Relaxed crystal structures

Ba3Mn2Hg2As2 (I4/mmm), relaxed in r2SCAN:
{"group": "I4/mmm", "cell": {"a": 4.169, "c": 30.025}, "sites": [["Ba", "2a", 0, 0, 0], ["Ba", "4e", 0, 0, 0.143], ["Hg", "4e", 0, 0, 0.4346], ["Mn", "4d", 0, 0.5, 0.25], ["As", "4e", 0, 0, 0.2994]]}

Ba3MnGe (P4/nmm), relaxed in r2SCAN:
{"group": "P4/nmm", "origin": 2, "cell": {"a": 4.378, "c": 23.422}, "sites": [["Mn", "2a", 0.75, 0.25, 0], ["Ge", "2c", 0.25, 0.25, 0.0614], ["Ba", "2c", 0.25, 0.25, 0.8813], ["Ba", "2c", 0.25, 0.25, 0.2766], ["Ba", "2c", 0.25, 0.25, 0.5744]]}

Ba6MnHg2Ge (P4/nmm), relaxed in r2SCAN:
{"group": "P4/nmm", "origin": 2, "cell": {"a": 4.285, "c": 47.232}, "sites": [["Mn", "2a", 0.75, 0.25, 0], ["Ge", "2c", 0.25, 0.25, 0.0311], ["Ba", "2c", 0.25, 0.25, 0.9393], ["Ba", "2c", 0.25, 0.25, 0.1426], ["Hg", "2c", 0.25, 0.25, 0.8173], ["Ba", "2c", 0.25, 0.25, 0.2244], ["Ba", "2c", 0.25, 0.25, 0.6963], ["Hg", "2c", 0.25, 0.25, 0.3446], ["Ba", "2c", 0.25, 0.25, 0.614], ["Ba", "2c", 0.25, 0.25, 0.4628]]}

Ba7MnHgGe (P4/nmm), relaxed in r2SCAN:
{"group": "P4/nmm", "origin": 2, "cell": {"a": 4.327, "c": 53.061}, "sites": [["Mn", "2a", 0.75, 0.25, 0], ["Ge", "2c", 0.25, 0.25, 0.0275], ["Ba", "2c", 0.25, 0.25, 0.9466], ["Ba", "2c", 0.25, 0.25, 0.1244], ["Ba", "2c", 0.25, 0.25, 0.8098], ["Ba", "2c", 0.25, 0.25, 0.2592], ["Hg", "2c", 0.25, 0.25, 0.7048], ["Ba", "2c", 0.25, 0.25, 0.3313], ["Ba", "2c", 0.25, 0.25, 0.5998], ["Ba", "2c", 0.25, 0.25, 0.4669]]}

Ba8MnGe (P4/nmm), relaxed in r2SCAN:
{"group": "P4/nmm", "origin": 2, "cell": {"a": 4.367, "c": 59.804}, "sites": [["Mn", "2a", 0.75, 0.25, 0], ["Ge", "2c", 0.25, 0.25, 0.0239], ["Ba", "2c", 0.25, 0.25, 0.9516], ["Ba", "2c", 0.25, 0.25, 0.1118], ["Ba", "2c", 0.25, 0.25, 0.8288], ["Ba", "2c", 0.25, 0.25, 0.2311], ["Ba", "2c", 0.25, 0.25, 0.7086], ["Ba", "2c", 0.25, 0.25, 0.3514], ["Ba", "2c", 0.25, 0.25, 0.5888], ["Ba", "2c", 0.25, 0.25, 0.4705]]}
